Crystal record: La2CuP2Se (P-6m2)

The formula and the starting structure were drawn at random, so another structure may well be more stable.

VASP relaxed the cell in PBEsol, with PBE PAW potentials (P, Cu, Se, La), a 500 eV cutoff, Gaussian smearing of 0.1 eV. A copy was also relaxed with the machine-learned potential MACE-MPA-0.

Computing times, on virtual CPUs of a shared Intel Xeon server
Method | k-points | One run
PBEsol (VASP) | 11×11×4 | 2.7 min on 2 CPUs
r2SCAN (VASP) | 11×11×4 | 17 min on 1 CPU
MACE-MPA-0 | n/a | under 1 s on 1 CPU
One run is the wall time to compute the 6-atom cell from scratch, at fixed geometry with those k-points, plus any analysis of its bands, orbitals and charges, which differs between methods.

A machine-learned potential finds that this structure, once disturbed, distorts and gains at least 320 meV per atom. The formation energy's elemental references include orthorhombic P. The density of states is a broadened average over interpolated bands, and can be 20% or more from the value at the Fermi level itself.

The crystal is hexagonal (P-6m2). Its primitive cell in fractional coordinates:
a, b, c = 4.358, 4.358, 10.753 Å; α, β, γ = 90°, 90°, 120°
P 0.6667 0.3333 0.3025
P 0.6667 0.3333 0.6975
Cu 0.6667 0.3333 0.5
Se 0 0 0
La 0.3333 0.6667 0.1856
La 0.3333 0.6667 0.8144

At 0 K, MACE-MPA-0 finds it unstable against strain.

Property | Method and value
Formation energy (eV/atom) | PBEsol gives −0.808, MACE-MPA-0 gives −1.008
Volume per atom (Å³) | PBEsol gives 29.48, MACE-MPA-0 gives 30.85
Density of states at E_F (states/eV per atom) | PBEsol gives 0.83

It has no band gap in PBEsol, and the states at the Fermi level are mainly P p and Cu d.